Relaxed structures from a DFT study of an O vacancy near the interface of amorphous ZrO2 on amorphous Al2O3

They can include metastable forms and reference structures, such as a clean host or a free molecule. Learned potentials proposed many of the starting structures, and made any amorphous part.

A reaction's end (Al52H2O157Zr40, charge +2), relaxed in r2SCAN:
251
Lattice="11 0 0 0 11 0 0 0 23.5601" pbc="T T T"
O 0.719 4.506 0.101
Zr 0.023 6.532 0.178
Zr 1.129 9.468 0.295
Zr 4.617 2.239 0.425
O 2.33 0.139 0.495
O 9.615 3.079 0.507
O 3.834 5.365 0.502
O 6.967 7.184 0.501
Zr 8.111 1.793 0.803
O 9.891 8.156 1.006
Zr 7.937 8.85 1.04
Zr 4.422 9.995 1.028
O 1.389 7.629 1.44
O 4.323 7.737 1.433
O 8.509 10.909 1.391
O 0.851 1.916 1.618
O 7.457 4.941 1.57
O 6.227 9.764 1.781
Zr 5.407 5.737 1.891
O 4.314 1.03 1.984
O 4.999 3.631 2.027
Zr 10.996 3.767 2.141
O 10.208 5.745 2.081
O 0.595 9.946 2.241
O 6.953 1.622 2.591
Zr 2.016 0.576 2.739
O 3.197 9.809 2.66
Zr 10.66 8.154 2.918
O 1.673 4.282 2.976
O 8.481 8.96 3.1
Zr 2.988 7.865 3.242
Zr 8.354 5.338 3.361
O 3.968 6.091 3.377
O 6.698 6.687 3.351
Zr 7.405 10.767 3.363
Zr 5.171 2.325 3.596
O 9.532 3.569 3.61
O 1.228 7.024 3.941
O 3.302 1.508 4.13
O 6.987 3.939 4.212
O 8.986 0.673 4.293
O 9.463 6.971 4.314
O 0.939 0.735 4.443
Zr 2.708 4.866 4.537
O 6.103 9.627 4.504
O 4.432 3.84 4.726
O 0.007 9.035 4.811
Zr 7.507 7.941 4.87
Zr 8.356 2.504 5.045
O 3.455 8.376 5.141
O 6.424 1.527 5.208
Zr 10.391 10.796 5.543
O 1.734 3.33 5.575
O 7.592 6.002 5.699
Zr 0.135 7.136 5.756
O 8.606 9.47 5.757
Zr 2.318 1.372 5.955
Zr 5.889 4.753 5.955
O 1.706 5.824 6.095
Zr 4.802 9.432 6.158
O 10.085 1.987 6.294
O 4.143 0.4 6.41
O 10.242 5.394 6.436
O 4.243 5.925 6.413
O 6.475 8.291 6.646
O 7.774 3.511 6.726
O 1.284 10.821 6.75
O 4.934 3.291 7.2
Zr 0.728 4.091 7.17
Zr 5.824 1.414 7.38
O 1.055 8.017 7.369
O 7.82 0.749 7.551
Zr 8.502 5.324 7.58
Zr 2.918 6.852 7.593
O 9.947 10.434 7.626
Zr 7.878 9.521 7.664
O 1.683 2.329 7.902
O 6.452 5.38 7.956
O 8.959 7.515 7.955
O 3.754 8.705 7.988
O 5.867 10.326 8
Zr 9.53 1.595 8.239
O 10.052 3.719 8.427
Zr 0.753 9.807 8.414
O 1.587 5.391 8.508
Zr 5.177 4.277 8.997
O 4.17 1.1 9.081
O 6.288 2.459 9.155
O 4.047 6.066 9.336
O 0.027 0.766 9.518
Zr 4.334 10.085 9.492
O 8.624 5.533 9.624
O 8.426 9.445 9.704
O 2.224 10.51 9.668
Zr 2.175 1.744 9.805
O 3.317 3.619 9.822
Zr 9.395 7.458 9.974
O 8.939 2.165 10.125
O 0.039 8.719 10.065
O 2.232 7.386 10.298
O 5.768 8.457 10.3
Zr 2.14 5.239 10.432
O 0.885 3.603 10.625
Zr 9.659 4.026 10.597
Zr 5.402 1.871 10.859
Zr 4.214 7.353 10.941
O 5.754 10.928 10.867
O 5.71 4.089 11.044
O 10.7 6.045 11.082
Zr 7.245 9.64 11.296
Zr 10.15 0.819 11.441
O 3.55 9.207 11.387
O 3.559 1.606 11.476
O 8.21 7.669 11.634
Zr 1.478 8.964 11.606
O 1.215 1.341 11.813
O 8.182 0.399 11.988
H 6.162 6.704 12.076
O 8.376 4.45 12.212
O 3.334 5.936 12.167
O 10.185 2.7 12.266
Al 0.896 3.106 12.381
Al 6.718 4.01 12.423
O 10.858 10.046 12.353
H 5.701 6.458 12.634
O 6.397 2.269 12.844
Al 10.911 6.242 12.84
Al 2.685 1.171 12.95
O 1.215 7.455 13.024
O 0.788 4.753 13.163
O 7.181 9.145 13.312
Al 7.923 7.494 13.372
O 2.076 10.433 13.427
Al 8.146 1.374 13.527
O 2.225 2.847 13.561
O 9.313 6.36 13.739
O 4.234 0.637 13.812
Al 2.846 6.597 13.798
O 9.803 0.748 13.902
O 6.709 4.723 14.021
O 3.632 8.214 14.089
Al 0.292 10.676 14.088
Al 8.521 4.631 14.191
Al 5.567 1.608 14.352
Al 3.58 10.014 14.429
O 8.642 2.862 14.455
O 4.494 5.948 14.59
O 6.987 0.584 14.671
Al 1.565 4.066 14.832
O 6.896 7.269 14.908
Al 6.888 9.842 14.914
O 0.851 1.191 15.09
Al 10.228 2.139 15.102
O 2.038 5.809 15.229
Al 4.979 7.605 15.185
Al 5.483 4.701 15.293
O 10.832 3.875 15.441
O 5.231 9.503 15.422
O 10.799 9.643 15.427
O 5.231 2.919 15.489
O 8.222 9.228 15.889
O 8.461 5.231 15.982
O 3.038 10.75 15.953
Al 2.182 1.309 16.239
O 2.385 3.167 16.17
Al 8.221 7.37 16.195
O 9.98 7.114 16.442
O 9.646 1.253 16.519
Al 10.253 5.201 16.623
Al 9.361 10.451 16.581
Al 0.075 8.474 16.724
O 4.37 7.394 16.831
O 5.883 4.924 17.049
Al 2.263 6.247 16.984
Al 4.337 10.328 17.182
O 5.27 0.781 17.261
Al 5.497 2.451 17.265
O 1.653 7.925 17.338
O 7.242 2.862 17.512
Al 7.663 4.653 17.513
O 0.721 5.519 17.537
O 7.349 7.188 17.716
O 8.024 -0.001 17.813
Al 8.505 1.679 17.759
O 10.369 9.715 17.848
O 2.466 1.527 17.941
Al 2.538 3.373 17.959
Al 5.611 7.663 18.028
O 9.578 4.365 18.1
O 3.196 5.184 18.052
O 5.556 9.398 18.207
O 2.989 10.077 18.411
O 4.399 3.162 18.536
Al 4.899 4.981 18.612
Al 2.141 8.661 18.884
Al 6.936 10.229 18.919
O 1.158 3.558 19.119
Al 0.146 5.063 19.228
O 9.128 2.061 19.328
O 7.618 5.119 19.254
O 5.303 6.585 19.353
Al 2.658 0.513 19.461
Al 8.034 6.949 19.468
Al 10.689 10.38 19.46
O 9.766 6.835 19.651
O 7.698 8.838 19.7
O 0.839 0.641 19.758
Al 8.811 3.836 19.782
O 0.69 8.985 19.857
O 1.126 6.232 20.211
O 3.052 7.916 20.169
O 6.684 0.437 20.258
Al 0.963 2.327 20.377
O 5.326 4.415 20.411
O 2.722 2.02 20.464
Al 3.952 3.222 20.585
Al 0.014 7.553 20.62
O 9.423 10.778 20.589
Al 8.252 1.278 20.716
O 10.258 4.233 20.728
O 3.72 10.654 20.773
Al 2.694 6.314 21.022
O 7.831 3.038 21.058
Al 5.745 6.05 21.13
O 7.279 6.949 21.168
Al 5.264 0.296 21.44
O 2.971 4.542 21.357
Al 7.229 8.684 21.391
Al 3.958 8.908 21.353
O 5.04 2.219 21.592
O 5.652 9.372 21.656
Al 6.362 3.439 21.834
O 4.374 6.942 21.898
O 0.415 2.401 22.082
O 0.084 8.075 22.324
Al 9.47 10.613 22.345
O 8.415 1.003 22.491
Al 10.326 3.848 22.539
O 6.383 5.047 22.547
O 8.344 9.277 22.605
O 2.013 6.398 22.737
O 9.391 5.494 22.924
O 3.142 8.887 23.035
O 0.027 10.945 23.048
Al 2.494 4.546 23.128
O 5.111 0.343 23.225
Al 1.261 1.525 23.448
O 2.747 2.772 23.426
O 6.556 2.705 23.505
Al 7.724 5.682 23.495
Al 3.51 7.085 23.52

A reaction's end (Al52H2O157Zr40, charge +2), relaxed in r2SCAN:
251
Lattice="11 0 0 0 11 0 0 0 23.5601" pbc="T T T"
O 0.69 4.501 0.137
Al 3.269 7.126 0.095
Zr 0.005 6.551 0.153
Zr 4.61 2.242 0.424
Zr 1.107 9.454 0.381
O 9.6 3.081 0.519
O 7.061 7.25 0.491
O 2.307 0.138 0.581
O 3.715 5.4 0.558
Zr 8.123 1.774 0.834
O 10.09 8.279 1.047
Zr 8.029 8.896 1.075
Zr 4.479 9.972 1.053
O 1.65 7.539 1.287
O 4.366 7.761 1.426
O 8.588 10.919 1.442
O 7.426 4.983 1.575
O 0.84 1.923 1.665
O 6.307 9.802 1.779
Zr 5.343 5.778 1.871
O 4.341 1.059 1.993
O 4.996 3.655 2.003
Zr 0 3.785 2.147
O 10.204 5.853 2.113
O 0.764 9.793 2.399
O 6.972 1.602 2.622
O 3.337 9.854 2.728
Zr 2.085 0.579 2.762
O 1.631 4.302 3.041
Zr 10.646 8.035 3.05
O 8.503 8.913 3.124
Zr 2.966 7.913 3.253
Zr 8.296 5.331 3.368
O 3.94 6.132 3.379
O 6.655 6.692 3.379
Zr 7.441 10.756 3.456
Zr 5.187 2.371 3.583
O 9.492 3.585 3.564
O 1.246 7.033 3.932
O 3.317 1.557 4.129
O 9.078 0.732 4.215
O 6.952 3.918 4.219
O 9.392 6.94 4.401
O 0.982 0.733 4.465
O 6.055 9.553 4.475
Zr 2.658 4.97 4.577
O 4.406 3.892 4.703
Zr 7.462 7.918 4.883
Zr 8.367 2.503 5.019
O 10.911 8.949 4.967
O 6.475 1.447 5.186
O 3.427 8.373 5.18
Zr 10.425 10.819 5.513
O 1.796 3.376 5.623
O 8.474 9.664 5.632
O 7.517 5.976 5.729
Zr 2.342 1.404 5.966
Zr 5.827 4.74 5.982
Zr 10.912 7.123 6.043
Zr 4.781 9.453 6.13
O 1.603 5.887 6.16
O 10.063 1.979 6.285
O 10.19 5.146 6.276
O 4.148 0.42 6.351
O 4.175 5.915 6.432
O 7.686 3.451 6.722
O 6.511 8.315 6.697
O 1.311 10.851 6.78
O 4.864 3.274 7.215
Zr 0.737 4.1 7.191
Zr 5.798 1.45 7.376
Zr 8.498 5.229 7.527
O 1.107 8.073 7.45
O 7.817 0.82 7.629
Zr 2.886 6.884 7.623
Zr 7.839 9.726 7.556
O 9.94 10.452 7.586
O 9.406 7.297 7.654
O 1.62 2.319 7.925
O 5.842 10.38 7.941
O 6.424 5.34 8.001
O 3.771 8.727 7.966
Zr 9.588 1.615 8.252
O 10.026 3.721 8.426
Zr 0.757 9.857 8.44
O 1.529 5.457 8.549
O 4.083 1.046 9.013
Zr 5.117 4.248 9.059
O 6.232 2.431 9.197
H 6.131 7.785 9.245
O 4.051 6.09 9.418
O 0.04 0.746 9.531
O 8.378 9.223 9.474
Zr 4.293 10.065 9.473
O 8.625 5.567 9.559
Zr 2.235 1.786 9.819
O 3.221 3.651 9.815
O 2.215 10.43 9.806
Zr 9.508 7.415 9.872
O 5.815 8.292 10.009
O 8.964 2.161 10.142
O 0.073 8.729 10.075
O 2.274 7.403 10.42
Zr 2.069 5.297 10.478
O 0.825 3.652 10.634
Zr 9.637 4.051 10.607
O 5.835 10.793 10.741
Zr 5.572 1.772 10.969
O 5.618 4.089 11.057
O 10.715 6.052 11.069
Zr 4.3 7.236 11.129
Zr 7.41 9.617 11.235
O 3.763 9.127 11.411
Zr 10.203 0.876 11.468
O 3.685 1.577 11.486
O 8.393 7.731 11.543
Zr 1.546 9.005 11.606
O 1.284 1.426 11.793
O 8.245 0.295 11.925
O 8.357 4.497 12.152
O 3.273 5.87 12.239
O 10.186 2.732 12.301
H 6.12 6.72 12.328
O 10.906 10.096 12.32
Al 0.89 3.168 12.392
Al 6.698 4.057 12.387
O 6.655 2.277 12.645
Al 10.818 6.294 12.856
Al 2.746 1.244 12.959
O 1.161 7.481 13.041
Al 7.57 7.259 13.124
O 0.724 4.8 13.186
O 7.051 9.046 13.159
O 2.1 10.455 13.36
Al 8.057 1.401 13.496
O 2.224 2.909 13.562
O 9.169 6.344 13.7
Al 2.761 6.582 13.84
O 4.211 0.665 13.907
O 9.763 0.76 13.866
O 6.697 4.752 14
O 3.576 8.189 14.103
Al 0.277 10.686 14.063
Al 8.496 4.631 14.192
Al 3.532 9.993 14.4
O 8.608 2.867 14.469
O 6.979 0.476 14.615
O 4.401 5.927 14.693
Al 6.892 9.687 14.794
Al 1.527 4.067 14.853
O 6.794 7.334 14.92
O 0.834 1.198 15.049
Al 5.426 1.249 15.012
Al 10.187 2.139 15.072
Al 4.934 7.585 15.197
Al 5.471 4.702 15.267
O 1.955 5.807 15.268
O 5.197 9.544 15.376
O 10.802 9.656 15.41
O 5.259 2.953 15.48
O 10.798 3.865 15.452
O 8.222 9.215 15.843
O 2.948 10.677 15.944
O 8.42 5.245 15.986
Al 8.207 7.351 16.12
Al 2.136 1.275 16.24
O 2.345 3.141 16.186
O 9.98 7.098 16.401
O 9.641 1.247 16.507
Al 9.329 10.445 16.545
Al 10.222 5.197 16.622
Al 0.057 8.472 16.698
O 5.181 0.877 16.807
O 4.393 7.512 16.876
Al 2.194 6.219 17.012
O 5.861 4.875 17.071
Al 4.326 10.275 17.102
Al 5.486 2.577 17.262
O 1.631 7.911 17.335
O 7.235 2.837 17.545
Al 7.655 4.646 17.522
O 0.679 5.487 17.561
O 7.368 7.208 17.702
O 8.009 0.012 17.816
Al 8.531 1.683 17.772
O 10.335 9.71 17.825
O 2.496 1.491 17.939
Al 2.526 3.346 17.969
Al 5.657 7.744 18.047
O 9.539 4.335 18.091
O 3.189 5.178 18.051
O 5.612 9.514 18.171
O 3.036 10.06 18.402
O 4.392 3.145 18.565
Al 4.893 5.03 18.637
Al 2.161 8.648 18.869
Al 7.011 10.211 18.977
O 1.146 3.526 19.129
Al 0.135 5.039 19.245
O 7.597 5.111 19.257
O 9.126 2.061 19.354
O 5.327 6.639 19.363
Al 10.688 10.366 19.436
Al 2.665 0.482 19.474
Al 8.01 6.923 19.48
O 9.747 6.813 19.655
O 0.845 0.621 19.754
Al 8.795 3.838 19.794
O 7.673 8.794 19.754
O 0.691 8.973 19.821
O 1.134 6.229 20.163
O 3.051 7.912 20.169
O 6.685 0.438 20.273
Al 0.972 2.3 20.397
O 5.3 4.453 20.419
O 2.731 1.999 20.465
Al 3.949 3.22 20.593
Al 0.014 7.541 20.591
O 9.42 10.769 20.569
Al 8.25 1.288 20.742
O 10.244 4.237 20.739
O 3.726 10.627 20.779
Al 2.684 6.307 21.023
O 7.819 3.051 21.079
Al 5.687 6.075 21.187
O 7.268 6.905 21.215
O 2.956 4.521 21.359
Al 3.945 8.868 21.402
Al 5.259 0.275 21.454
Al 7.228 8.639 21.465
O 5.045 2.227 21.596
O 5.651 9.351 21.695
Al 6.357 3.447 21.871
O 4.303 6.948 21.953
O 0.41 2.397 22.097
O 0.04 8.062 22.292
Al 9.505 10.608 22.326
O 8.441 0.993 22.503
Al 10.312 3.841 22.554
O 6.313 5.051 22.61
O 8.386 9.277 22.617
O 1.925 6.349 22.668
O 9.378 5.489 22.939
Al 2.457 4.537 23.126
O 3.09 8.916 23.053
O 0.041 10.946 23.073
O 5.088 0.342 23.23
O 2.728 2.763 23.438
Al 1.241 1.516 23.489
O 6.565 2.682 23.521
Al 7.704 5.707 23.493

A reaction's end (Al52H2O157Zr40, charge +2), relaxed in r2SCAN:
251
Lattice="11 0 0 0 11 0 0 0 23.5601" pbc="T T T"
O 0.691 4.504 0.132
Al 3.26 7.129 0.099
Zr 0.002 6.552 0.151
Zr 4.61 2.243 0.424
Zr 1.103 9.456 0.376
O 9.601 3.084 0.515
O 7.064 7.257 0.476
O 2.304 0.137 0.578
O 3.707 5.403 0.555
Zr 8.126 1.776 0.839
O 10.083 8.279 1.041
Zr 8.025 8.903 1.075
Zr 4.469 9.974 1.056
O 1.648 7.54 1.28
O 4.361 7.763 1.426
O 8.589 10.92 1.43
O 7.423 4.986 1.576
O 0.838 1.927 1.659
O 6.3 9.807 1.777
Zr 5.337 5.774 1.868
O 4.335 1.056 1.99
O 4.989 3.652 1.998
Zr 10.996 3.789 2.144
O 10.203 5.854 2.106
O 0.752 9.797 2.389
O 6.965 1.6 2.616
O 3.325 9.85 2.732
Zr 2.068 0.574 2.762
O 1.629 4.309 3.028
Zr 10.638 8.038 3.043
O 8.49 8.92 3.123
Zr 2.965 7.913 3.266
Zr 8.287 5.329 3.377
O 3.934 6.129 3.375
O 6.64 6.691 3.367
Zr 7.413 10.755 3.461
Zr 5.178 2.357 3.58
O 9.485 3.583 3.561
O 1.237 7.045 3.926
O 3.314 1.529 4.132
O 9.059 0.721 4.211
O 6.939 3.909 4.21
O 9.386 6.941 4.388
O 0.96 0.731 4.454
O 6.028 9.554 4.474
Zr 2.659 4.96 4.575
O 4.393 3.872 4.69
Zr 7.446 7.92 4.871
Zr 8.355 2.495 5.01
O 10.894 8.947 4.958
O 6.463 1.435 5.174
O 3.408 8.361 5.207
Zr 10.401 10.811 5.514
O 1.782 3.359 5.602
O 8.454 9.649 5.644
O 7.524 5.961 5.695
Zr 2.329 1.388 5.96
Zr 5.815 4.744 5.956
Zr 10.9 7.118 6.027
O 1.579 5.873 6.136
Zr 4.772 9.438 6.155
O 10.052 1.965 6.286
O 10.171 5.149 6.271
O 4.133 0.408 6.377
O 4.152 5.904 6.376
O 7.697 3.434 6.717
O 6.493 8.298 6.671
O 1.278 10.842 6.757
O 4.871 3.282 7.2
Zr 0.718 4.078 7.165
Zr 5.789 1.447 7.387
O 1.088 8.065 7.431
Zr 8.487 5.219 7.521
O 7.792 0.785 7.629
Zr 2.871 6.886 7.587
Zr 7.817 9.671 7.577
O 9.915 10.434 7.586
O 9.378 7.3 7.672
O 1.638 2.311 7.913
O 6.426 5.346 7.951
O 3.775 8.709 8.008
O 5.836 10.358 7.957
Zr 9.545 1.601 8.248
O 10.025 3.705 8.416
Zr 0.739 9.853 8.423
O 1.518 5.417 8.519
O 4.13 1.085 9.026
Zr 5.143 4.272 9.03
O 6.253 2.468 9.174
O 4.001 6.064 9.313
O 10.996 0.738 9.522
O 8.368 9.209 9.517
Zr 4.321 10.095 9.5
O 8.626 5.542 9.561
O 2.211 10.498 9.711
Zr 2.22 1.766 9.807
O 3.268 3.636 9.837
Zr 9.472 7.403 9.869
O 8.939 2.174 10.14
O 0.026 8.736 10.061
O 2.221 7.411 10.297
O 5.774 8.415 10.3
Zr 2.09 5.271 10.432
O 0.851 3.619 10.61
Zr 9.667 4.032 10.589
O 5.831 10.897 10.769
Zr 5.518 1.842 10.936
Zr 4.211 7.339 10.923
O 5.7 4.161 11.039
O 10.738 6.049 11.049
Zr 7.298 9.56 11.213
O 3.577 9.204 11.399
Zr 10.161 0.841 11.458
O 3.648 1.568 11.48
O 8.339 7.653 11.594
Zr 1.494 8.995 11.587
O 1.265 1.381 11.784
O 8.238 0.272 11.93
H 6.188 6.732 12.039
O 8.434 4.526 12.182
O 3.334 5.954 12.171
O 10.197 2.715 12.282
O 10.879 10.071 12.342
Al 0.909 3.122 12.368
Al 6.783 4.026 12.365
O 6.656 2.274 12.623
H 5.758 6.476 12.615
Al 10.917 6.26 12.821
Al 2.732 1.204 12.947
O 1.216 7.473 13.016
O 0.807 4.774 13.14
O 7.151 9.07 13.226
Al 7.935 7.442 13.317
O 2.074 10.458 13.394
Al 8.062 1.392 13.465
O 2.229 2.862 13.559
O 9.337 6.36 13.75
Al 2.837 6.605 13.796
O 4.221 0.647 13.89
O 9.763 0.756 13.875
O 6.745 4.773 13.959
O 3.609 8.216 14.122
Al 0.276 10.69 14.068
Al 8.549 4.63 14.18
Al 3.525 10.001 14.402
O 8.615 2.866 14.452
O 6.984 0.524 14.627
O 4.503 5.976 14.613
Al 1.562 4.061 14.825
Al 6.92 9.765 14.831
O 6.905 7.301 14.906
Al 5.42 1.286 14.982
O 0.824 1.196 15.074
Al 10.189 2.142 15.064
Al 5.53 4.73 15.238
O 2.041 5.799 15.229
Al 4.981 7.624 15.198
O 5.269 2.988 15.45
O 10.812 3.888 15.407
O 5.242 9.539 15.395
O 10.804 9.653 15.415
O 8.238 9.231 15.867
O 2.968 10.689 15.948
O 8.449 5.241 15.982
Al 2.141 1.282 16.242
O 2.356 3.143 16.178
Al 8.228 7.376 16.194
O 9.99 7.114 16.443
O 9.646 1.262 16.512
Al 10.243 5.198 16.61
Al 9.36 10.462 16.558
Al 0.079 8.483 16.712
O 5.188 0.908 16.781
O 4.431 7.484 16.864
Al 2.228 6.222 16.984
O 5.887 4.88 17.054
Al 4.338 10.315 17.112
Al 5.5 2.607 17.235
O 1.658 7.914 17.327
O 7.249 2.842 17.528
Al 7.682 4.638 17.514
O 0.711 5.484 17.528
O 7.363 7.227 17.729
O 8.023 0.013 17.824
Al 8.535 1.686 17.776
O 10.363 9.728 17.834
O 2.515 1.498 17.937
Al 2.547 3.354 17.96
O 3.212 5.184 18.034
O 9.569 4.345 18.088
Al 5.653 7.761 18.068
O 5.616 9.533 18.177
O 3.044 10.069 18.401
O 4.412 3.156 18.549
Al 4.912 5.036 18.629
Al 2.173 8.653 18.869
Al 7.022 10.219 18.991
O 1.166 3.534 19.117
Al 0.158 5.042 19.224
O 7.614 5.112 19.244
O 9.126 2.075 19.354
O 5.33 6.642 19.368
Al 10.703 10.377 19.45
Al 2.675 0.491 19.477
Al 8.015 6.926 19.495
O 9.752 6.826 19.653
O 0.856 0.635 19.756
Al 8.813 3.849 19.798
O 7.675 8.799 19.765
O 0.705 8.979 19.823
O 1.148 6.24 20.14
O 3.066 7.919 20.165
O 6.692 0.451 20.275
Al 0.986 2.316 20.396
O 5.315 4.456 20.414
O 2.744 2.011 20.46
Al 3.964 3.229 20.594
Al 0.024 7.544 20.589
O 9.427 10.781 20.57
Al 8.257 1.301 20.747
O 10.269 4.246 20.731
O 3.731 10.635 20.779
Al 2.691 6.314 21.019
O 7.84 3.069 21.09
Al 5.685 6.075 21.195
O 7.268 6.902 21.215
O 2.965 4.528 21.353
Al 3.948 8.874 21.406
Al 5.264 0.281 21.457
Al 7.228 8.636 21.476
O 5.056 2.232 21.594
O 5.654 9.356 21.691
Al 6.369 3.448 21.879
O 4.303 6.952 21.954
O 0.415 2.401 22.092
O 0.041 8.064 22.288
Al 9.502 10.615 22.33
O 8.44 1 22.503
Al 10.314 3.844 22.551
O 6.31 5.053 22.616
O 8.388 9.282 22.615
O 1.921 6.352 22.658
O 9.376 5.489 22.932
Al 2.456 4.54 23.12
O 3.088 8.919 23.051
O 0.042 10.951 23.067
O 5.084 0.342 23.229
O 2.729 2.764 23.429
Al 1.242 1.518 23.487
O 6.567 2.682 23.523
Al 7.705 5.708 23.498
